Relaxed structures: amorphous Al76Zr19Ti5 oxide

A learned potential made each cell by melting and quenching, and DFT then relaxed it at 0 K.

A cell of the glass, with its volume free (Al28O60Ti2Zr7), relaxed in r2SCAN+rVV10:
97
Lattice="10.337 0 0 0 10.337 0 0 0 10.337" pbc="T T T"
Zr 2.604 5.783 0.194
Al 0.066 3.421 0.326
O 8.586 7.623 0.291
O 3.436 7.764 0.345
Al 6.814 7.889 0.256
O 1.307 2.183 0.357
O 0.81 7.111 0.362
O 6.065 9.463 0.448
O 3.596 3.845 0.555
O 3.398 0.929 0.716
O 6.354 3.88 0.878
Al 8.748 0.839 1.015
O 8.979 2.599 1.03
O 8.828 5.282 1.01
Al 1.626 0.568 1.145
O 1.039 4.684 1.199
Zr 5.306 0.742 1.571
O 6.076 7.09 1.619
O 10.228 0.226 1.731
Al 4.742 4.111 1.936
Zr 10.018 6.678 1.934
O 3.81 5.801 1.978
O 7.432 0.625 2.182
Zr 7.923 3.959 2.215
Ti 4.118 7.65 2.247
O 4.546 9.613 2.725
O 5.079 2.433 2.753
O 1.972 0.253 2.939
Al 1.324 4.405 2.932
O 5.996 4.649 3.226
Al 6.435 6.375 3.186
O 10 8.298 3.161
O 10.075 3.746 3.321
O 1.05 6.082 3.359
O 8.192 6.242 3.416
O 2.746 8.061 3.419
O 2.692 3.567 3.48
Ti 0.281 9.977 3.51
Al 7.654 0.124 3.892
O 7.773 3.037 3.994
O 5.124 7.148 3.984
Al 3.288 9.896 4.017
Al 6.023 2.797 4.249
O 9.371 0.747 4.273
O 7.634 8.824 4.328
Al 1.428 7.314 4.6
O 6.41 1.002 4.719
Al 8.536 7.452 4.751
Al 2.727 2.765 4.99
O 3.431 1.138 5.069
Zr 9.536 2.838 5.057
O 1.228 9.136 5.088
O 10.146 7.049 5.521
Al 4.295 7.423 5.472
O 4.019 9.137 5.562
O 2.687 6.632 5.721
O 1.135 2.509 5.781
O 5.807 3.078 5.97
O 3.363 3.913 6.25
O 7.734 6.738 6.273
Al 6.634 1.468 6.419
O 8.39 1.986 6.508
O 9.438 4.4 6.551
Al 3.698 0.125 6.682
Al 9.346 6.149 6.814
O 4.951 6.453 6.839
Al 0.978 9.271 6.837
Al 3.356 5.541 7.002
O 1.994 0.324 7.141
O 4.994 1.193 7.302
Al 4.501 2.979 7.296
O 7.215 0.092 7.484
Al 1.429 1.932 7.484
O 9.791 9.677 7.579
Al 6.565 6.526 7.656
Al 9.029 3.405 7.999
Al 8.786 0.804 8.089
O 1.539 8.218 8.139
O 10.205 2.003 8.215
O 3.988 9.464 8.328
O 2.865 2.47 8.358
O 9.621 6.868 8.378
O 5.169 3.921 8.537
O 2.73 5.619 8.62
O 7.465 5.348 8.656
O 7.76 2.505 8.806
O 6.433 7.885 8.839
Zr 5.834 10.061 8.854
O 9.891 4.349 9.262
Al 2.726 8.777 9.348
Zr 10.103 8.642 9.409
Al 6.336 3.202 9.563
Al 8.861 5.822 9.613
O 8.761 0.028 9.783
O 5.688 1.517 9.998
Al 3.015 2.403 10.113
O 1.451 9.701 10.171

A cell of the glass, with its volume free (Al28O60Ti2Zr7), relaxed in r2SCAN+rVV10:
97
Lattice="10.2862 0 0 0 10.2862 0 0 0 10.2862" pbc="T T T"
Al 2.328 4.688 0.077
Al 5.815 0.171 0.484
O 7.252 1.202 0.479
Al 4.892 5.315 0.69
Al 0.258 6.639 0.652
O 4.109 7.033 0.726
Al 10.036 3.432 0.769
O 5.606 3.608 0.752
O 6.035 8.761 0.89
O 4.616 1.082 1.321
O 1.15 9.966 1.43
Al 2.894 0.346 1.534
O 3.333 4.444 1.506
O 0.378 4.966 1.452
Al 8.539 0.752 1.614
O 8.934 9.346 1.705
O 9.645 2.085 1.826
O 5.697 5.844 2.232
O 0.501 7.404 2.23
Zr 4.407 2.899 2.339
O 3.5 9.231 2.436
O 2.519 1.84 2.529
Zr 4.824 7.853 2.526
O 8.211 6.53 2.733
Al 0.24 9.161 2.749
Al 8.03 8.249 2.791
O 8.647 4.225 2.953
Al 7.079 5.101 3.024
O 6.327 3.275 3.143
O 7.851 1.008 3.238
Zr 10.086 5.7 3.328
O 6.496 8.906 3.361
Al 8.705 2.575 3.601
Al 1.402 1.763 3.871
O 0.647 0.145 3.993
O 9.287 8.49 4.063
Al 6.565 0.222 4.178
O 5.022 1.035 4.231
O 4.098 3.987 4.188
O 0.126 2.903 4.291
O 1.72 5.66 4.537
O 4.507 6.996 4.451
Al 3.47 5.545 4.727
Al 5.764 3.621 4.758
O 6.739 5.13 4.84
O 8.094 2.666 5.304
O 9.613 5.396 5.337
Al 3.826 0.531 5.409
O 2.33 1.52 5.37
O 2.741 9.313 5.418
O 7.455 7.32 5.616
Al 8.498 8.75 5.618
O 7.161 9.932 5.747
Ti 1.264 10.102 5.883
Al 9.739 3.211 6
Ti 5.655 6.86 6.093
Al 0.947 5.564 6.168
Al 8.022 5.654 6.152
O 5.643 2.954 6.326
O 4.056 5.522 6.422
O 9.82 9.356 6.653
O 10.091 1.633 6.826
O 4.643 0.278 6.934
O 0.928 3.934 6.865
Al 7.262 2.74 6.995
O 1.38 6.893 7.108
O 8.498 4.062 7.215
O 6.442 5.593 7.272
O 5.652 8.144 7.374
Al 6.357 9.989 7.462
O 1.941 0.264 7.621
O 8.829 6.554 7.608
O 7.483 1.187 7.748
Al 9.096 0.406 7.837
Zr 4.637 4.101 7.788
O 3.316 2.652 8.019
Zr 1.382 2.275 8.107
O 8.024 9.205 8.424
Al 3.577 10.22 8.391
O 6.49 3.434 8.643
Al 1.889 7.441 8.619
Al 9.192 7.921 8.665
O 3.336 8.407 8.716
Zr 7.854 5.315 8.935
O 5.328 10.058 9.135
O 10.129 0.9 9.263
O 0.53 8.484 9.283
O 3.833 4.985 9.408
Zr 5.186 7.855 9.521
O 6.223 6.097 9.824
O 2.675 0.433 9.95
O 1.164 3.366 9.914
O 1.605 6.241 9.893
Al 0.993 10.07 9.975
O 9.025 6.742 10.062
Al 6.948 2.867 10.239
O 8.495 3.772 10.241

A cell of the glass, with its volume free (Al30O63Ti2Zr7), relaxed in r2SCAN+rVV10:
102
Lattice="10.3704 0 0 0 10.3704 0 0 0 10.3704" pbc="T T T"
O 4.677 1.747 0.061
Al 7.407 9.934 0.281
O 8.384 1.021 0.439
Al 9.632 7.614 0.353
O 9.066 3.701 0.506
O 6.289 6.913 0.851
O 1.009 7.544 0.94
O 5.756 9.672 0.935
O 1.431 4.827 0.992
O 4.396 4.75 1.028
O 8.316 8.608 1.027
O 0.614 10.338 0.991
Al 2 1.438 1.071
Al 3.009 5.867 1.062
O 6.826 3.185 1.29
Ti 4.966 3.123 1.417
O 3.639 7.697 1.356
O 3.125 0.051 1.495
O 9.2 6.277 1.511
Al 2.147 8.862 1.502
Al 9.762 1.158 1.585
O 0.655 2.392 1.669
Al 5.304 8.118 1.74
O 3.015 2.613 1.991
Al 7.749 7.134 2.293
Al 1.55 3.767 2.539
Zr 8.412 3.902 2.563
O 8.914 1.733 2.932
O 2.546 5.679 2.851
Zr 0.494 6.597 2.986
O 6.332 8.002 3.132
O 5.172 2.491 3.216
O 10.33 4.542 3.227
O 1.743 8.449 3.2
O 7.445 5.575 3.272
Zr 3.725 1.064 3.453
O 9.142 7.619 3.614
O 4.35 9.493 3.821
O 1.858 0.871 4.02
O 7.56 3.116 4.232
O 2.081 3.646 4.365
O 8.032 10.085 4.446
Al 2.89 8.588 4.52
Al 8.376 1.521 4.613
O 5.119 4.879 4.63
Al 5.58 8.375 4.745
Zr 3.199 5.436 4.801
Al 6.736 5.698 4.885
O 1.288 6.539 4.927
O 4.064 7.318 4.928
Ti 8.606 8.587 5.111
Zr 5.827 2.929 5.268
O 4.42 1.369 5.374
O 9.957 1.938 5.412
Al 0.812 3.265 5.513
O 6.971 7.381 5.457
O 10.359 9.142 5.609
Zr 1.076 0.46 5.835
O 2.783 9.604 6.011
O 7.264 1.545 6.162
O 7.053 4.621 6.206
O 5.613 9.299 6.366
Al 4.276 0.057 6.51
O 10.35 4.501 6.468
Al 0.847 6.193 6.591
O 1.684 2.285 6.796
O 2.601 5.355 6.84
O 9.486 7.033 6.821
O 5.074 3.32 7.128
O 8.333 9.412 7.115
Al 10.169 8.707 7.436
Al 7.937 0.787 7.604
O 1.321 7.583 7.631
Al 9.483 3.603 7.783
Al 6.465 4.319 7.836
Al 6.627 8.835 7.807
O 0.524 10.364 7.796
O 4.272 0.761 8.125
Al 8.717 6.356 8.217
O 8.81 2.094 8.395
O 8.217 4.711 8.378
Al 3.528 5.183 8.356
Al 1.843 2.676 8.501
O 5.293 5.557 8.54
O 7.355 7.36 8.618
Al 4.773 2.428 8.698
O 3.319 3.51 8.903
O 0.51 3.742 8.896
O 5.114 8.429 8.944
O 6.945 10.298 8.913
O 6.453 2.976 9.06
Al 1.554 7.484 9.362
O 10.141 8.694 9.351
O 10.039 6.249 9.471
Al 5.868 6.909 9.53
Al 0.88 10.179 9.517
O 2.793 6.229 9.604
O 1.881 1.343 9.658
O 2.347 9.094 9.794
Zr 4.25 10.088 9.936
Al 7.82 2.65 10.151
Al 0.034 4.677 10.335

A cell of the glass, with its volume free (Al28O60Ti2Zr7), relaxed in r2SCAN+rVV10:
97
Lattice="10.251 0 0 0 10.251 0 0 0 10.251" pbc="T T T"
Al 9.202 8.389 0.042
O 0.585 7.502 0.095
O 7.703 9.371 0.261
O 4.733 3.455 0.371
O 0.931 5.184 0.534
Al 4.431 7.913 0.503
O 1.094 2.427 0.647
Al 2.989 2.653 0.644
O 8.612 3.316 0.674
O 3.762 6.159 0.702
O 6.167 7.316 0.713
O 2.696 8.335 0.704
O 10.199 9.866 0.97
Al 2.01 6.592 1.095
Al 0.045 3.774 1.189
O 6.545 4.983 1.2
Zr 6.729 2.789 1.432
Al 4.564 4.83 1.624
O 4.853 9.359 1.563
Al 6.59 9.33 1.673
O 3.467 1.422 1.827
O 2.95 3.937 2.145
Al 6.769 6.489 2.225
O 7.024 0.706 2.274
Al 0.337 9.796 2.672
Al 3.753 10.116 2.742
O 5.259 3.374 2.896
O 0.052 4.114 2.895
O 2.066 6.479 2.931
O 7.95 2.875 3.111
O 5.259 5.95 3.067
O 6.763 8.158 3.063
O 2.028 9.745 3.1
O 8.211 6.085 3.237
O 0.078 8.167 3.229
Al 3.614 2.505 3.289
O 9.772 0.755 3.622
Al 8.076 1.199 3.568
Al 2.074 8.062 3.781
O 3.929 8.39 3.931
Zr 1.683 4.645 3.986
O 4.245 0.961 4.162
O 2.028 2.552 4.221
Al 9.329 7.13 4.182
Zr 8.574 4.358 4.35
Al 5.485 4.579 4.277
Ti 5.517 7.587 4.5
O 3.82 4.431 4.758
O 10.249 5.741 4.86
O 6.661 3.548 5.144
O 7.439 0.828 5.176
O 9.812 3.126 5.334
O 6.141 5.948 5.34
Zr 0.665 1.471 5.464
O 1.69 8.188 5.509
O 8.839 8.017 5.62
O 6.402 8.62 5.662
Al 4.067 0.701 5.887
Al 6.706 2.124 6.129
Al 7.962 9.579 6.056
O 1.963 4.922 6.258
O 9.731 10.241 6.308
O 8.334 4.97 6.437
Al 3.69 5.198 6.359
O 4.098 6.917 6.44
O 2.408 0.845 6.466
Al 3.025 8.25 6.657
O 4.293 9.437 6.705
O 5.082 1.808 6.777
Zr 0.067 4.519 6.934
Al 6.683 5.334 7.02
Zr 0.134 8.285 7.024
O 0.82 2.532 7.352
O 4.988 4.528 7.363
Ti 5.72 8.425 7.644
O 7.389 2.435 7.679
O 7.145 9.748 7.739
O 0.119 6.415 7.843
O 2.01 8.324 8.047
Al 2.083 1.557 8.065
O 6.572 6.779 8.117
Zr 5.316 2.931 8.638
O 9.651 9.003 8.714
O 9.688 4.281 8.859
O 3.273 2.398 9.033
O 6.943 4.431 8.959
Al 8.353 3.137 9.08
O 4.793 8.542 9.108
Al 7.656 0.381 9.213
O 1.574 0.361 9.266
O 9.08 1.426 9.285
Al 10.098 5.944 9.552
Al 1.626 8.86 9.665
Al 6.909 6.039 9.835
O 6.512 1.642 9.911
Al 0.244 1.038 10.2
O 8.557 6.652 10.174

A cell of the glass, with its volume free (Al28O60Ti2Zr7), relaxed in r2SCAN+rVV10:
97
Lattice="10.2362 0 0 0 10.2362 0 0 0 10.2362" pbc="T T T"
O 0.003 0.781 0.014
Al 0.334 2.533 0.09
O 2.267 5.07 0.066
O 2.919 7.495 0.208
Al 8.744 7.206 0.274
O 2.357 2.587 0.447
Al 3.876 5.929 0.501
Al 7.435 2.561 0.712
O 0.035 6.473 0.802
O 6.204 3.854 0.853
O 7.623 0.784 0.952
O 7.97 5.762 1.085
O 8.281 8.707 1.067
O 5.485 6.3 1.33
Zr 3.427 9.22 1.347
O 0.459 3.478 1.597
O 4.194 1.092 1.658
Al 2.191 3.925 1.844
O 3.774 4.7 1.899
O 5.482 9.016 1.856
O 1.784 9.724 2.147
Al 7.12 9.693 2.085
Zr 9.459 4.941 2.245
O 8.118 3.134 2.339
Al 5.465 4.531 2.294
O 3.404 7.639 2.866
O 1.341 5.44 2.982
Zr 5.442 7.429 3.107
Al 4.134 1.871 3.249
O 2.527 2.702 3.267
O 6.839 0.683 3.396
Al 0.77 9.785 3.527
O 10.16 1.08 3.559
O 5.306 3.211 3.587
O 10.192 8.227 3.614
O 7.272 8.443 3.667
O 5.961 5.545 3.768
Zr 8.317 2.004 3.98
O 8.955 5.843 4.039
Zr 1.745 7.071 4.026
Al 1.038 2.405 4.121
O 9.894 3.488 4.204
O 4.522 0.94 4.721
O 4.916 8.222 4.945
O 1.79 9.508 4.92
Ti 5.894 4.237 5.105
Zr 8.803 7.663 5.068
Zr 6.259 9.831 5.13
O 7.593 3.66 5.224
Al 9.228 4.684 5.409
O 8.147 0.457 5.5
O 2.925 6.347 5.616
O 1.4 1.921 5.766
O 0.576 6.894 5.849
Al 4.349 7.178 6.264
O 7.073 8.087 6.342
Al 1.76 0.194 6.397
Al 4.497 1.558 6.389
O 4.968 3.248 6.421
O 0.411 4.336 6.463
O 5.471 5.737 6.509
O 8.434 5.965 6.488
O 9.525 8.875 6.61
Al 1.69 5.558 6.813
O 5.901 0.617 6.92
Al 8.931 0.315 7.092
Al 0.419 2.634 7.123
O 3.272 0.668 7.206
O 8.87 2.351 7.207
Ti 7.039 6.583 7.436
Al 0.459 7.905 7.487
O 0.418 0.705 7.606
O 2.975 4.629 7.653
O 4.451 8.108 7.692
O 1.86 8.999 7.712
Al 4.803 4.333 7.964
O 6.906 4.606 8.329
O 1.06 6.448 8.275
Al 3.617 9.488 8.325
Al 7.942 3.174 8.455
Al 6.357 0.582 8.633
O 7.985 10.13 8.567
O 0.972 3.047 8.721
O 4.134 2.846 8.968
Al 0.973 10.007 9.12
O 6.737 2.158 9.199
Al 2.545 3.701 9.152
O 7.498 6.95 9.193
O 4.884 5.525 9.324
O 10.084 8.58 9.319
O 4.889 0.088 9.429
O 2.609 10.225 9.788
O 8.873 3.185 9.981
Al 1.409 6.598 9.987
Al 3.779 1.53 10.178
Al 6.542 5.453 10.156
Al 8.776 10.01 10.18

A cell of the glass, with its volume free (Al30O63TiZr8), relaxed in r2SCAN+rVV10:
102
Lattice="10.4288 0 0 0 10.4288 0 0 0 10.4288" pbc="T T T"
Al 1.02 3.714 0.124
Al 3.37 6.169 0.112
O 10.061 6.458 0.078
Zr 7.187 0.717 0.311
O 2.381 0.281 0.356
O 4.529 2.875 0.427
O 3.033 7.879 0.38
O 6.027 7.361 0.944
O 5.438 0.316 1.015
Al 1.636 8.875 1.033
O 7.746 2.426 1.254
O 2.247 2.867 1.335
Zr 4.635 8.968 1.336
O 10.196 4.281 1.365
O 8.952 8.068 1.491
Al 8.216 4.133 1.637
O 6.041 4.548 1.608
O 3.384 5.534 1.743
Ti 9.961 6.354 1.87
O 8.13 0.182 2.194
Al 6.464 6.2 2.173
O 1.14 7.411 2.206
O 0.481 9.817 2.194
O 0.02 1.935 2.343
Zr 4.187 3.674 2.297
O 8.19 5.831 2.355
Zr 1.825 1.052 2.525
Al 9.26 9.374 2.544
O 2.794 9.485 2.503
Al 8.726 1.757 2.781
Al 0.076 3.666 3.143
Al 2.253 5.91 3.094
O 5.253 8.701 3.136
O 3.675 1.756 3.289
O 8.707 3.477 3.312
O 0.56 5.383 3.379
O 5.563 6.117 3.725
O 5.586 3.292 3.935
O 3.01 4.442 3.873
O 2.953 7.216 4.029
Zr 1.418 8.733 3.968
O 9.549 8.722 4.161
Al 4.684 7.567 4.294
O 1.309 0.261 4.483
O 9.027 1.171 4.535
Al 4.951 1.746 4.488
O 1.069 2.864 4.473
O 6.145 0.492 4.753
Al 5.716 4.777 4.867
O 6.656 8.207 5.298
Al 0.242 1.549 5.393
Al 8.315 8.653 5.395
Al 7.626 1.101 5.577
Zr 2.753 3.465 5.627
O 7.261 5.03 5.621
O 4.205 8.491 5.811
Al 5.654 9.536 5.835
O 4.376 4.966 6.007
O 1.368 7.952 5.976
O 4.212 2.103 6.063
O 8.847 7.343 6.395
O 6.937 2.393 6.525
O 9.627 2.847 6.477
O 8.112 10.112 6.518
Al 8.119 3.728 6.551
O 1.217 1.398 6.919
Al 7.507 6.302 6.912
Al 2.892 7.963 6.889
Al 10.423 7.725 7.045
O 1.684 4.053 7.169
O 5.513 0.071 7.275
Al 5.347 1.975 7.645
Al 4.629 5.471 7.739
O 5.969 6.692 7.66
O 10.29 9.331 7.693
O 8.204 4.928 7.816
O 3.019 6.416 7.779
Al 0.347 2.722 7.931
O 2.816 9.313 8.036
O 0.171 6.418 8.109
Al 8.893 10.307 8.122
O 5.125 3.762 8.151
Al 1.534 5.382 8.307
Al 4.404 9.967 8.534
O 9.814 1.246 8.698
Zr 1.263 0.156 8.803
O 3.978 1.226 8.828
O 10.381 4.094 9.098
O 6.597 1.925 9.176
Al 9.148 5.476 9.234
O 8.022 7.153 9.223
O 1.587 2.304 9.403
Al 6.187 7.272 9.493
O 5.283 8.827 9.498
O 4.903 5.789 9.654
O 8.232 9.712 9.651
O 2.15 5.048 9.93
Zr 6.121 3.816 9.964
O 0.467 9.039 10.09
Al 9.243 8.175 10.163
Al 3.144 1.902 10.264
O 7.928 4.661 10.342
